Relaxed structures from a DFT study of these cases:
- SnCl4 adsorbed on bare Si(100), with buckled dimers (p(2×2))
- the reaction SnCl4 → SnCl3* + Cl* on bare Si(100), with buckled dimers (p(2×2))

They can include metastable forms and reference structures, such as a clean host or a free molecule. Learned potentials proposed many of the starting structures, and made any amorphous part.

A slab (Cl4H16Si56Sn), relaxed in r2SCAN+rVV10 with the first 32 atoms held:
77
Lattice="10.8715 0 0 0 10.8715 0 0 0 27.5" pbc="T T F"
H 0.814 0.798 6.007
H 6.227 0.815 6
H 1.92 1.904 6.007
H 7.338 1.927 6
H 3.515 3.532 6.007
H 8.969 3.509 6
H 4.622 4.638 6.007
H 10.08 4.62 6
H 6.25 6.233 6.007
H 0.791 6.251 6
H 7.356 7.339 6.007
H 1.903 7.362 6
H 3.533 8.945 6
H 8.951 8.968 6.007
H 4.644 10.056 6
H 10.057 10.074 6.007
Si 0 0 6.928
Si 5.436 0 6.928
Si 2.718 2.718 6.928
Si 8.154 2.718 6.928
Si 0 5.436 6.928
Si 5.436 5.436 6.928
Si 2.718 8.154 6.928
Si 8.154 8.154 6.928
Si 4.077 1.359 8.287
Si 9.513 1.359 8.287
Si 1.359 4.077 8.287
Si 6.795 4.077 8.287
Si 4.077 6.795 8.287
Si 9.513 6.795 8.287
Si 1.359 9.513 8.287
Si 6.795 9.513 8.287
Si 8.148 0.008 9.638
Si 5.443 2.69 9.645
Si 10.85 2.752 9.646
Si 8.177 5.424 9.646
Si 2.681 5.462 9.641
Si 0.041 8.123 9.64
Si 5.403 8.185 9.645
Si 2.746 10.842 9.648
Si 1.346 1.344 10.91
Si 4.032 4.064 10.917
Si 6.786 6.804 10.911
Si 9.522 9.487 10.915
Si 6.799 1.346 11.052
Si 9.546 4.118 11.092
Si 1.379 6.81 11.1
Si 4.058 9.494 11.111
Si 5.365 5.476 12.189
Si 0.033 10.831 12.235
Si 2.671 2.688 12.277
Si 8.161 8.137 12.254
Si 8.153 2.736 12.409
Si 0.014 5.494 12.532
Si 5.48 10.839 12.462
Si 2.719 8.131 12.559
Si 6.725 4.183 13.603
Si 9.548 1.302 13.659
Si 4.055 1.397 13.685
Si 6.854 9.381 13.733
Si 1.55 4.183 13.825
Si 4.181 6.686 13.796
Si 9.563 7.016 13.823
Si 1.206 9.517 13.794
Si 0.643 2.19 14.497
Si 7.494 6.201 14.489
Si 4.847 3.346 14.73
Si 8.733 10.297 14.828
Si 2.261 0.461 14.868
Si 5.872 7.719 15.11
Si 3.22 5.062 15.284
Si 10.453 8.645 15.336
Cl 7.879 0.217 16.748
Sn 6.402 2.462 16.79
Cl 8.381 3.786 16.828
Cl 2.697 0.212 16.881
Cl 5.958 2.14 19.053

A slab (Cl4H16Si56Sn), relaxed in r2SCAN+rVV10 with the first 32 atoms held:
77
Lattice="10.8715 0 0 0 10.8715 0 0 0 27.5" pbc="T T F"
H 0.814 0.798 6.007
H 6.227 0.815 6
H 1.92 1.904 6.007
H 7.338 1.927 6
H 3.515 3.532 6.007
H 8.969 3.509 6
H 4.622 4.638 6.007
H 10.08 4.62 6
H 6.25 6.233 6.007
H 0.791 6.251 6
H 7.356 7.339 6.007
H 1.903 7.362 6
H 3.533 8.945 6
H 8.951 8.968 6.007
H 4.644 10.056 6
H 10.057 10.074 6.007
Si 0 0 6.928
Si 5.436 0 6.928
Si 2.718 2.718 6.928
Si 8.154 2.718 6.928
Si 0 5.436 6.928
Si 5.436 5.436 6.928
Si 2.718 8.154 6.928
Si 8.154 8.154 6.928
Si 4.077 1.359 8.287
Si 9.513 1.359 8.287
Si 1.359 4.077 8.287
Si 6.795 4.077 8.287
Si 4.077 6.795 8.287
Si 9.513 6.795 8.287
Si 1.359 9.513 8.287
Si 6.795 9.513 8.287
Si 8.134 0.029 9.648
Si 5.47 2.694 9.648
Si 10.838 2.742 9.648
Si 8.174 5.407 9.648
Si 2.705 5.452 9.64
Si 0.02 8.136 9.64
Si 5.417 8.171 9.64
Si 2.731 10.856 9.64
Si 1.349 1.359 10.926
Si 4.087 4.077 10.925
Si 6.79 6.788 10.926
Si 9.518 9.52 10.926
Si 6.806 1.367 11.097
Si 9.502 4.07 11.097
Si 1.345 6.777 11.059
Si 4.091 9.531 11.058
Si 2.717 2.719 12.222
Si 8.154 8.154 12.222
Si 10.844 0.027 12.271
Si 5.463 5.409 12.271
Si 2.718 8.154 12.406
Si 5.437 0.006 12.479
Si 8.154 2.718 12.526
Si -0.001 5.43 12.48
Si 4.043 1.481 13.708
Si 1.39 3.952 13.71
Si 4.134 6.736 13.721
Si 9.395 6.826 13.705
Si 6.911 9.481 13.704
Si 1.303 9.573 13.722
Si 9.586 1.303 13.814
Si 6.728 4.138 13.813
Si 2.161 0.626 14.835
Si 3.271 4.813 14.832
Si 6.056 7.6 14.831
Si 10.255 8.705 14.83
Si 7.707 5.889 15.043
Si 8.605 10.417 15.032
Si 0.451 2.279 15.072
Si 4.982 3.161 15.057
Sn 2.722 8.153 15.907
Cl 2.77 0.002 16.83
Cl 2.669 5.435 16.83
Cl 10.865 8.11 16.831
Cl 5.442 8.2 16.831

A slab (Cl4H16Si56Sn), relaxed in r2SCAN+rVV10 with the first 32 atoms held:
77
Lattice="10.8715 0 0 0 10.8715 0 0 0 27.5" pbc="T T F"
H 0.814 0.798 6.007
H 6.227 0.815 6
H 1.92 1.904 6.007
H 7.338 1.927 6
H 3.515 3.532 6.007
H 8.969 3.509 6
H 4.622 4.638 6.007
H 10.08 4.62 6
H 6.25 6.233 6.007
H 0.791 6.251 6
H 7.356 7.339 6.007
H 1.903 7.362 6
H 3.533 8.945 6
H 8.951 8.968 6.007
H 4.644 10.056 6
H 10.057 10.074 6.007
Si 0 0 6.928
Si 5.436 0 6.928
Si 2.718 2.718 6.928
Si 8.154 2.718 6.928
Si 0 5.436 6.928
Si 5.436 5.436 6.928
Si 2.718 8.154 6.928
Si 8.154 8.154 6.928
Si 4.077 1.359 8.287
Si 9.513 1.359 8.287
Si 1.359 4.077 8.287
Si 6.795 4.077 8.287
Si 4.077 6.795 8.287
Si 9.513 6.795 8.287
Si 1.359 9.513 8.287
Si 6.795 9.513 8.287
Si 8.144 0.01 9.643
Si 5.48 2.674 9.644
Si 10.829 2.765 9.638
Si 2.709 5.445 9.647
Si 8.164 5.427 9.644
Si 0.047 8.107 9.646
Si 5.39 8.197 9.638
Si 2.727 10.862 9.644
Si 1.34 1.387 10.9
Si 4.099 4.055 10.91
Si 6.768 6.814 10.899
Si 9.533 9.492 10.902
Si 6.817 1.337 11.098
Si 9.501 4.103 11.093
Si 1.382 6.772 11.107
Si 4.051 9.524 11.093
Si 10.869 0.009 12.222
Si 2.708 2.727 12.234
Si 5.427 5.447 12.232
Si 8.146 8.156 12.223
Si 8.167 2.721 12.492
Si 0.006 5.43 12.518
Si 2.723 8.148 12.517
Si 5.433 10.858 12.492
Si 4.063 1.477 13.74
Si 6.675 4.09 13.738
Si 9.505 6.942 13.749
Si 1.211 9.521 13.748
Si 9.672 1.377 13.757
Si 1.37 3.922 13.774
Si 4.233 6.785 13.772
Si 6.777 9.354 13.757
Si 2.006 0.701 14.505
Si 7.453 6.147 14.502
Si 8.825 10.2 14.467
Si 3.373 4.783 14.656
Si 5.009 3.144 15.13
Si 0.441 2.28 15.232
Si 5.875 7.711 15.23
Si 10.392 8.634 15.153
Cl 3.23 4.95 17.092
Cl 2.408 8.672 17.402
Cl 10.417 5.852 17.519
Sn 1.685 6.567 18.071
Cl 1.931 6.416 20.366

A slab (Cl4H16Si56Sn), relaxed in r2SCAN+rVV10 with the first 32 atoms held:
77
Lattice="10.8715 0 0 0 10.8715 0 0 0 27.5" pbc="T T F"
H 0.814 0.798 6.007
H 6.227 0.815 6
H 1.92 1.904 6.007
H 7.338 1.927 6
H 3.515 3.532 6.007
H 8.969 3.509 6
H 4.622 4.638 6.007
H 10.08 4.62 6
H 6.25 6.233 6.007
H 0.791 6.251 6
H 7.356 7.339 6.007
H 1.903 7.362 6
H 3.533 8.945 6
H 8.951 8.968 6.007
H 4.644 10.056 6
H 10.057 10.074 6.007
Si 0 0 6.928
Si 5.436 0 6.928
Si 2.718 2.718 6.928
Si 8.154 2.718 6.928
Si 0 5.436 6.928
Si 5.436 5.436 6.928
Si 2.718 8.154 6.928
Si 8.154 8.154 6.928
Si 4.077 1.359 8.287
Si 9.513 1.359 8.287
Si 1.359 4.077 8.287
Si 6.795 4.077 8.287
Si 4.077 6.795 8.287
Si 9.513 6.795 8.287
Si 1.359 9.513 8.287
Si 6.795 9.513 8.287
Si 8.129 0.018 9.634
Si 5.472 2.696 9.647
Si 10.83 2.757 9.635
Si 8.165 5.42 9.649
Si 0.035 8.117 9.636
Si 5.404 8.184 9.642
Si 2.725 10.854 9.647
Si 2.724 5.446 9.653
Si 1.34 1.383 10.903
Si 6.768 6.794 10.926
Si 9.523 9.511 10.893
Si 4.115 4.073 10.954
Si 6.8 1.346 11.079
Si 9.499 4.086 11.09
Si 1.375 6.781 11.072
Si 4.069 9.515 11.082
Si 10.844 0.012 12.225
Si 2.719 2.712 12.219
Si 8.168 8.144 12.21
Si 5.447 5.47 12.333
Si 5.401 0.03 12.476
Si 8.157 2.694 12.487
Si 0.047 5.398 12.469
Si 2.707 8.156 12.479
Si 3.992 1.468 13.74
Si 1.412 3.917 13.723
Si 9.533 6.882 13.686
Si 6.844 9.459 13.689
Si 1.25 9.59 13.675
Si 9.682 1.414 13.784
Si 6.66 3.982 13.809
Si 4.077 6.728 13.807
Si 8.866 10.258 14.539
Si 7.588 5.944 14.553
Si 2.094 0.599 14.85
Si 3.252 4.793 14.914
Si 5.949 7.643 14.899
Si 10.467 8.587 15.061
Si 0.444 2.334 15.214
Si 4.953 3.096 15.17
Sn 1.897 8.084 16.638
Cl 2.623 10.831 16.847
Cl 2.566 5.184 16.894
Cl 5.663 8.073 16.912
Cl 1.083 8.084 18.863

A slab (Cl4H16Si56Sn), relaxed in r2SCAN+rVV10 with the first 32 atoms held:
77
Lattice="10.8715 0 0 0 10.8715 0 0 0 27.5" pbc="T T F"
H 0.814 0.798 6.007
H 6.227 0.815 6
H 1.92 1.904 6.007
H 7.338 1.927 6
H 3.515 3.532 6.007
H 8.969 3.509 6
H 4.622 4.638 6.007
H 10.08 4.62 6
H 6.25 6.233 6.007
H 0.791 6.251 6
H 7.356 7.339 6.007
H 1.903 7.362 6
H 3.533 8.945 6
H 8.951 8.968 6.007
H 4.644 10.056 6
H 10.057 10.074 6.007
Si 0 0 6.928
Si 5.436 0 6.928
Si 2.718 2.718 6.928
Si 8.154 2.718 6.928
Si 0 5.436 6.928
Si 5.436 5.436 6.928
Si 2.718 8.154 6.928
Si 8.154 8.154 6.928
Si 4.077 1.359 8.287
Si 9.513 1.359 8.287
Si 1.359 4.077 8.287
Si 6.795 4.077 8.287
Si 4.077 6.795 8.287
Si 9.513 6.795 8.287
Si 1.359 9.513 8.287
Si 6.795 9.513 8.287
Si 8.129 0.025 9.639
Si 5.476 2.678 9.644
Si 10.834 2.749 9.643
Si 8.167 5.426 9.644
Si 0.043 8.111 9.639
Si 5.405 8.192 9.643
Si 2.728 10.859 9.644
Si 2.715 5.439 9.65
Si 1.355 1.381 10.92
Si 4.103 4.051 10.923
Si 6.773 6.799 10.92
Si 9.522 9.503 10.879
Si 6.805 1.349 11.106
Si 9.489 4.082 11.083
Si 1.377 6.777 11.091
Si 4.072 9.537 11.082
Si 10.834 0.018 12.21
Si 8.136 8.192 12.21
Si 2.712 2.725 12.26
Si 5.429 5.442 12.26
Si 5.411 0.02 12.512
Si 8.134 2.743 12.512
Si 0.031 5.383 12.476
Si 2.771 8.123 12.476
Si 9.659 1.384 13.739
Si 9.426 6.803 13.665
Si 6.77 9.366 13.738
Si 1.352 9.6 13.665
Si 4.099 1.549 13.805
Si 1.42 3.953 13.771
Si 6.605 4.056 13.805
Si 4.201 6.735 13.771
Si 2.02 0.806 14.503
Si 7.349 6.135 14.504
Si 10.309 8.717 14.652
Si 8.619 10.407 14.75
Si 3.232 4.922 14.934
Si 0.41 2.324 15.198
Si 5.831 7.745 15.198
Si 4.952 3.202 15.291
Cl 2.498 5.656 16.767
Cl 8.438 10.586 16.954
Sn 10.318 8.699 17.266
Cl 9.113 7.261 18.632
Cl 0.868 9.884 18.664

A slab (Cl4H16Si56Sn, net moment 2 μB), relaxed in r2SCAN+rVV10 with the first 32 atoms held:
77
Lattice="10.8715 0 0 0 10.8715 0 0 0 27.5" pbc="T T F"
H 0.814 0.798 6.007
H 6.227 0.815 6
H 1.92 1.904 6.007
H 7.338 1.927 6
H 3.515 3.532 6.007
H 8.969 3.509 6
H 4.622 4.638 6.007
H 10.08 4.62 6
H 6.25 6.233 6.007
H 0.791 6.251 6
H 7.356 7.339 6.007
H 1.903 7.362 6
H 3.533 8.945 6
H 8.951 8.968 6.007
H 4.644 10.056 6
H 10.057 10.074 6.007
Si 0 0 6.928
Si 5.436 0 6.928
Si 2.718 2.718 6.928
Si 8.154 2.718 6.928
Si 0 5.436 6.928
Si 5.436 5.436 6.928
Si 2.718 8.154 6.928
Si 8.154 8.154 6.928
Si 4.077 1.359 8.287
Si 9.513 1.359 8.287
Si 1.359 4.077 8.287
Si 6.795 4.077 8.287
Si 4.077 6.795 8.287
Si 9.513 6.795 8.287
Si 1.359 9.513 8.287
Si 6.795 9.513 8.287
Si 8.131 0.026 9.646
Si 5.47 2.694 9.649
Si 10.837 2.742 9.649
Si 2.708 5.449 9.638
Si 8.177 5.41 9.646
Si 0.024 8.127 9.64
Si 5.413 8.18 9.639
Si 2.728 10.858 9.639
Si 1.357 1.366 10.926
Si 4.079 4.07 10.926
Si 6.786 6.792 10.916
Si 9.521 9.515 10.917
Si 6.807 1.363 11.099
Si 9.501 4.073 11.099
Si 1.348 6.768 11.063
Si 4.088 9.539 11.063
Si 2.718 2.718 12.24
Si 8.154 8.153 12.219
Si 10.834 0.034 12.253
Si 5.473 5.401 12.253
Si 2.719 8.154 12.408
Si 5.401 0.043 12.491
Si 8.154 2.718 12.525
Si 0.035 5.394 12.491
Si 4.121 6.704 13.712
Si 9.438 6.825 13.685
Si 6.871 9.483 13.685
Si 1.317 9.604 13.712
Si 9.674 1.38 13.801
Si 4.042 1.531 13.76
Si 1.396 3.906 13.759
Si 6.634 4.057 13.802
Si 6.014 7.617 14.824
Si 10.295 8.69 14.823
Si 2.131 0.673 14.859
Si 3.307 4.763 14.858
Si 7.65 5.887 14.871
Si 8.66 10.42 14.869
Si 0.423 2.328 15.264
Si 5.015 3.108 15.266
Sn 2.717 8.151 15.902
Cl 2.647 5.478 16.832
Cl 10.844 8.139 16.842
Cl 5.466 8.166 16.842
Cl 2.788 10.83 16.832

A slab (Cl4H16Si56Sn), relaxed in r2SCAN+rVV10 with the first 32 atoms held:
77
Lattice="10.8715 0 0 0 10.8715 0 0 0 27.5" pbc="T T F"
H 0.814 0.797 6.007
H 6.227 0.815 6
H 1.92 1.904 6.007
H 7.338 1.927 6
H 3.515 3.532 6.007
H 8.969 3.509 6
H 4.622 4.638 6.007
H 10.08 4.62 6
H 6.25 6.233 6.007
H 0.791 6.251 6
H 7.356 7.339 6.007
H 1.903 7.362 6
H 3.533 8.945 6
H 8.951 8.968 6.007
H 4.644 10.056 6
H 10.057 10.074 6.007
Si 0 0 6.928
Si 5.436 0 6.928
Si 2.718 2.718 6.928
Si 8.154 2.718 6.928
Si 0 5.436 6.928
Si 5.436 5.436 6.928
Si 2.718 8.154 6.928
Si 8.154 8.154 6.928
Si 4.077 1.359 8.287
Si 9.513 1.359 8.287
Si 1.359 4.077 8.287
Si 6.795 4.077 8.287
Si 4.077 6.795 8.287
Si 9.513 6.795 8.287
Si 1.359 9.513 8.287
Si 6.795 9.513 8.287
Si 5.477 2.678 9.64
Si 10.827 2.761 9.637
Si 8.163 5.421 9.644
Si 2.695 5.469 9.64
Si 0.042 8.116 9.649
Si 5.398 8.179 9.646
Si 2.728 10.859 9.643
Si 8.156 0.003 9.65
Si 1.322 1.366 10.898
Si 4.081 4.07 10.877
Si 6.776 6.793 10.926
Si 9.546 9.495 10.934
Si 6.823 1.344 11.086
Si 9.503 4.106 11.09
Si 1.374 6.793 11.115
Si 4.054 9.512 11.084
Si 2.658 2.777 12.167
Si 5.394 5.43 12.239
Si 8.148 8.148 12.243
Si 0.016 10.87 12.274
Si 8.201 2.689 12.489
Si 10.867 5.442 12.513
Si 2.715 8.176 12.535
Si 5.457 10.843 12.459
Si 3.957 1.428 13.565
Si 1.35 3.927 13.746
Si 6.764 4.128 13.72
Si 9.706 1.385 13.798
Si 4.205 6.775 13.763
Si 9.536 6.968 13.784
Si 6.813 9.376 13.761
Si 1.242 9.57 13.811
Si 7.46 6.217 14.516
Si 8.86 10.215 14.518
Si 4.814 3.283 14.709
Si 2.102 0.678 14.801
Si 3.13 4.99 14.87
Si 5.853 7.736 15.196
Si 10.433 8.635 15.222
Si 0.431 2.349 15.292
Cl 3.137 0.237 16.789
Cl 2.748 5.341 16.883
Sn 5.017 2.023 16.992
Cl 6.829 0.52 17.057
Cl 4.647 2.524 19.223

A slab (Cl4H16Si56Sn), relaxed in r2SCAN+rVV10 with the first 32 atoms held:
77
Lattice="10.8715 0 0 0 10.8715 0 0 0 27.5" pbc="T T F"
H 0.814 0.798 6.007
H 6.227 0.815 6
H 1.92 1.904 6.007
H 7.338 1.927 6
H 3.515 3.532 6.007
H 8.969 3.509 6
H 4.622 4.638 6.007
H 10.08 4.62 6
H 6.25 6.233 6.007
H 0.791 6.251 6
H 7.356 7.339 6.007
H 1.903 7.362 6
H 3.533 8.945 6
H 8.951 8.968 6.007
H 4.644 10.056 6
H 10.057 10.074 6.007
Si 0 0 6.928
Si 5.436 0 6.928
Si 2.718 2.718 6.928
Si 8.154 2.718 6.928
Si 0 5.436 6.928
Si 5.436 5.436 6.928
Si 2.718 8.154 6.928
Si 8.154 8.154 6.928
Si 4.077 1.359 8.287
Si 9.513 1.359 8.287
Si 1.359 4.077 8.287
Si 6.795 4.077 8.287
Si 4.077 6.795 8.287
Si 9.513 6.795 8.287
Si 1.359 9.513 8.287
Si 6.795 9.513 8.287
Si 8.13 0.035 9.644
Si 10.834 2.745 9.637
Si 8.164 5.42 9.642
Si 0.036 8.126 9.641
Si 5.397 8.192 9.635
Si 2.733 10.851 9.641
Si 5.466 2.688 9.652
Si 2.721 5.437 9.654
Si 1.342 1.362 10.905
Si 6.766 6.802 10.9
Si 9.519 9.52 10.896
Si 4.105 4.061 10.959
Si 6.799 1.362 11.107
Si 9.49 4.067 11.078
Si 1.384 6.785 11.073
Si 4.078 9.533 11.087
Si 2.727 2.671 12.245
Si 8.123 8.185 12.176
Si 10.868 10.869 12.235
Si 5.469 5.434 12.292
Si 0.002 5.42 12.436
Si 5.44 0.005 12.509
Si 8.129 2.749 12.53
Si 2.756 8.129 12.477
Si 9.417 6.863 13.6
Si 9.58 1.302 13.741
Si 1.414 3.996 13.712
Si 6.791 9.346 13.724
Si 1.321 9.57 13.688
Si 4.056 1.476 13.78
Si 4.263 6.833 13.79
Si 6.696 4.146 13.852
Si 3.482 4.759 14.493
Si 7.561 6.139 14.842
Si 10.398 8.584 14.837
Si 8.695 10.246 14.765
Si 2.244 0.476 14.919
Si 0.537 2.184 14.935
Si 4.995 3.154 15.184
Si 5.858 7.792 15.268
Cl 0.028 2.699 16.885
Cl 8.522 6.012 16.893
Cl 2.598 10.755 16.888
Cl 8.377 10.349 16.966
Sn 10.018 8.198 17.442

A slab (Cl4H16Si56Sn), relaxed in r2SCAN+rVV10 with the first 32 atoms held:
77
Lattice="10.8715 0 0 0 10.8715 0 0 0 27.5" pbc="T T F"
H 0.814 0.798 6.007
H 6.227 0.815 6
H 1.92 1.904 6.007
H 7.338 1.927 6
H 3.515 3.532 6.007
H 8.969 3.509 6
H 4.622 4.638 6.007
H 10.08 4.62 6
H 6.25 6.233 6.007
H 0.791 6.251 6
H 7.356 7.339 6.007
H 1.903 7.362 6
H 3.533 8.945 6
H 8.951 8.968 6.007
H 4.644 10.056 6
H 10.057 10.074 6.007
Si 0 0 6.928
Si 5.436 0 6.928
Si 2.718 2.718 6.928
Si 8.154 2.718 6.928
Si 0 5.436 6.928
Si 5.436 5.436 6.928
Si 2.718 8.154 6.928
Si 8.154 8.154 6.928
Si 4.077 1.359 8.287
Si 9.513 1.359 8.287
Si 1.359 4.077 8.287
Si 6.795 4.077 8.287
Si 4.077 6.795 8.287
Si 9.513 6.795 8.287
Si 1.359 9.513 8.287
Si 6.795 9.513 8.287
Si 8.144 0.017 9.632
Si 10.838 2.739 9.647
Si 2.717 5.448 9.649
Si 8.161 5.424 9.632
Si 0.058 8.118 9.649
Si 5.376 8.199 9.643
Si 2.728 10.849 9.641
Si 5.462 2.7 9.653
Si 1.342 1.341 10.921
Si 6.754 6.801 10.883
Si 9.545 9.517 10.893
Si 4.082 4.076 10.959
Si 6.797 1.337 11.065
Si 9.506 4.1 11.067
Si 1.422 6.794 11.103
Si 4.027 9.517 11.113
Si 8.154 8.151 12.131
Si 2.717 2.677 12.239
Si 5.44 5.464 12.289
Si 0.024 10.829 12.273
Si 8.141 2.729 12.439
Si 0.029 5.449 12.449
Si 5.409 0.003 12.464
Si 2.724 8.148 12.607
Si 9.463 6.912 13.606
Si 6.857 9.403 13.599
Si 9.622 1.362 13.665
Si 1.436 4.015 13.722
Si 6.649 4.048 13.717
Si 4.024 1.447 13.751
Si 4.291 6.832 13.914
Si 1.192 9.518 13.876
Si 3.519 4.72 14.534
Si 7.69 5.881 14.702
Si 8.642 10.404 14.704
Si 2.232 0.471 14.946
Si 0.548 2.205 14.938
Si 6.202 7.71 15.112
Si 10.163 8.604 15.105
Si 5.024 3.088 15.152
Cl 7.939 0.097 16.666
Cl 8.385 5.366 16.689
Cl 2.751 0.036 16.909
Cl 0.032 2.683 16.887
Sn 8.201 8.154 17.213
